Relaxed crystal structures

Ce3Os (Pnma), relaxed in r2SCAN:
{"group": "Pnma", "cell": {"a": 7.2, "b": 9.82, "c": 6.395}, "sites": [["Ce", "4c", 0.0573, 0.25, 0.1373], ["Ce", "8d", 0.165, 0.0654, 0.6613], ["Os", "4c", 0.374, 0.25, 0.9549]]}

Tm3Re (Pnma), relaxed in r2SCAN:
{"group": "Pnma", "cell": {"a": 7.519, "b": 8.884, "c": 6.036}, "sites": [["Tm", "4c", 0.04, 0.25, 0.1224], ["Tm", "8d", 0.1733, 0.0628, 0.6468], ["Re", "4c", 0.3801, 0.25, 0.9477]]}
